Relaxed crystal structures

Ag2Al2Se3S (C2), relaxed in r2SCAN:
{"group": "C2", "cell": {"a": 12.223, "b": 5.982, "c": 5.883, "beta": 118.28}, "sites": [["Ag", "4c", 0.1158, 0, 0.8415], ["Al", "4c", 0.1233, 0.489, 0.3775], ["Se", "2a", 0, 0.7069, 0], ["Se", "4c", 0.2539, 0.7348, 0.7204], ["S", "2b", 0, 0.296, 0.5]]}
